Relaxed structures: Sr2IrH5

In Sr2IrH5, every Sr atom was replaced by Ca or Ba. Each began in the structure of Sr2IrH5, and the atoms and the lattice relaxed within its symmetry.

Sr2IrH5 (I4mm), relaxed in MS1 (VASP):
{"group": "I4mm", "cell": {"a": 5.345, "c": 7.879}, "sites": [["H", "2a", 0, 0, 0.0215], ["H", "8c", 0.2221, 0.2221, 0.2561], ["Ir", "2a", 0, 0, 0.2457], ["Sr", "4b", 0, 0.5, 0.0013]]}

Sr2IrH5 (I4mm), relaxed in N12-SX (VASP):
{"group": "I4mm", "cell": {"a": 5.317, "c": 7.856}, "sites": [["H", "2a", 0, 0, 0.0213], ["H", "8c", 0.2249, 0.2249, 0.2557], ["Ir", "2a", 0, 0, 0.2453], ["Sr", "4b", 0, 0.5, 0.0025]]}

Sr2IrH5 (I4mm), relaxed in vdW-DF-C09 (SIESTA):
{"group": "I4mm", "cell": {"a": 5.26, "c": 7.753}, "sites": [["H", "2a", 0, 0, 0.0157], ["H", "8c", 0.2277, 0.2277, 0.2567], ["Ir", "2a", 0, 0, 0.2469], ["Sr", "4b", 0, 0.5, 0.0024]]}

Ca2IrH5 (I4mm), relaxed in HSE06 (our DFT code):
{"group": "I4mm", "cell": {"a": 5.038, "c": 7.45}, "sites": [["Ca", "4b", 0, 0.5, 0.0019], ["H", "2a", 0, 0, 0.0127], ["H", "8c", 0.2345, 0.2345, 0.2579], ["Ir", "2a", 0, 0, 0.2461]]}

Ca2IrH5 (I4mm), relaxed in MS1 (VASP):
{"group": "I4mm", "cell": {"a": 5.059, "c": 7.489}, "sites": [["Ca", "4b", 0, 0.5, 0.0018], ["H", "2a", 0, 0, 0.0134], ["H", "8c", 0.2338, 0.2338, 0.2576], ["Ir", "2a", 0, 0, 0.2469]]}

Ca2IrH5 (I4mm), relaxed in N12-SX (VASP):
{"group": "I4mm", "cell": {"a": 5.017, "c": 7.447}, "sites": [["Ca", "4b", 0, 0.5, 0.0029], ["H", "2a", 0, 0, 0.0124], ["H", "8c", 0.2375, 0.2375, 0.2573], ["Ir", "2a", 0, 0, 0.2467]]}

Ca2IrH5 (I4mm), relaxed in vdW-DF-C09 (SIESTA):
{"group": "I4mm", "cell": {"a": 4.975, "c": 7.368}, "sites": [["Ca", "4b", 0, 0.5, 0.0026], ["H", "2a", 0, 0, 0.0077], ["H", "8c", 0.2398, 0.2398, 0.2584], ["Ir", "2a", 0, 0, 0.2478]]}

Ba2IrH5 (I4mm), relaxed in HSE06 (our DFT code):
{"group": "I4mm", "cell": {"a": 5.63, "c": 8.258}, "sites": [["Ba", "4b", 0, 0.5, 0.0017], ["H", "2a", 0, 0, 0.0296], ["H", "8c", 0.2114, 0.2114, 0.2542], ["Ir", "2a", 0, 0, 0.2444]]}

Ba2IrH5 (I4mm), relaxed in PBEsol (our DFT code):
{"group": "I4mm", "cell": {"a": 5.562, "c": 8.135}, "sites": [["Ba", "4b", 0, 0.5, 0.0024], ["H", "2a", 0, 0, 0.027], ["H", "8c", 0.2145, 0.2145, 0.2542], ["Ir", "2a", 0, 0, 0.2454]]}

Ba2IrH5 (I4mm), relaxed in MS1 (VASP):
{"group": "I4mm", "cell": {"a": 5.63, "c": 8.286}, "sites": [["Ba", "4b", 0, 0.5, 0.0012], ["H", "2a", 0, 0, 0.0301], ["H", "8c", 0.2114, 0.2114, 0.2541], ["Ir", "2a", 0, 0, 0.2453]]}

Ba2IrH5 (I4mm), relaxed in N12-SX (VASP):
{"group": "I4mm", "cell": {"a": 5.617, "c": 8.284}, "sites": [["Ba", "4b", 0, 0.5, 0.0021], ["H", "2a", 0, 0, 0.0307], ["H", "8c", 0.2134, 0.2134, 0.2537], ["Ir", "2a", 0, 0, 0.2446]]}

Ba2IrH5 (I4mm), relaxed in vdW-DF-C09 (SIESTA):
{"group": "I4mm", "cell": {"a": 5.543, "c": 8.157}, "sites": [["Ba", "4b", 0, 0.5, 0.0024], ["H", "2a", 0, 0, 0.0248], ["H", "8c", 0.2168, 0.2168, 0.2545], ["Ir", "2a", 0, 0, 0.2468]]}

Ca2IrH5 (I4mm), held on the lattice of Sr2IrH5, relaxed in HSE06 (our DFT code):
{"group": "I4mm", "cell": {"a": 5.33, "c": 7.835}, "sites": [["Ca", "4b", 0, 0.5, 0.0005], ["H", "2a", 0, 0, 0.0224], ["H", "8c", 0.2225, 0.2225, 0.2572], ["Ir", "2a", 0, 0, 0.242]]}

Ca2IrH5 (I4mm), held on the lattice of Sr2IrH5, relaxed in PBEsol (our DFT code):
{"group": "I4mm", "cell": {"a": 5.277, "c": 7.748}, "sites": [["Ca", "4b", 0, 0.5, 0.0011], ["H", "2a", 0, 0, 0.0188], ["H", "8c", 0.2253, 0.2253, 0.2579], ["Ir", "2a", 0, 0, 0.2418]]}

Ca2IrH5 (I4mm), held on the lattice of Sr2IrH5, relaxed in r2SCAN (our DFT code):
{"group": "I4mm", "cell": {"a": 5.327, "c": 7.831}, "sites": [["Ca", "4b", 0, 0.5, 0.4995], ["H", "2a", 0, 0, 0.0222], ["H", "8c", 0.2226, 0.2226, 0.2575], ["Ir", "2a", 0, 0, 0.2429]]}

Ca2IrH5 (I4mm), held on the lattice of Sr2IrH5, relaxed in MS1 (VASP):
{"group": "I4mm", "cell": {"a": 5.345, "c": 7.879}, "sites": [["Ca", "4b", 0, 0.5, 0.4999], ["H", "2a", 0, 0, 0.0231], ["H", "8c", 0.2222, 0.2222, 0.257], ["Ir", "2a", 0, 0, 0.2433]]}

Ca2IrH5 (I4mm), held on the lattice of Sr2IrH5, relaxed in N12-SX (VASP):
{"group": "I4mm", "cell": {"a": 5.317, "c": 7.856}, "sites": [["Ca", "4b", 0, 0.5, 0.0028], ["H", "2a", 0, 0, 0.0226], ["H", "8c", 0.225, 0.225, 0.2559], ["Ir", "2a", 0, 0, 0.2423]]}

Ca2IrH5 (I4mm), held on the lattice of Sr2IrH5, relaxed in vdW-DF-C09 (SIESTA):
{"group": "I4mm", "cell": {"a": 5.26, "c": 7.753}, "sites": [["Ca", "4b", 0, 0.5, 0.0004], ["H", "2a", 0, 0, 0.018], ["H", "8c", 0.2276, 0.2276, 0.2579], ["Ir", "2a", 0, 0, 0.2437]]}
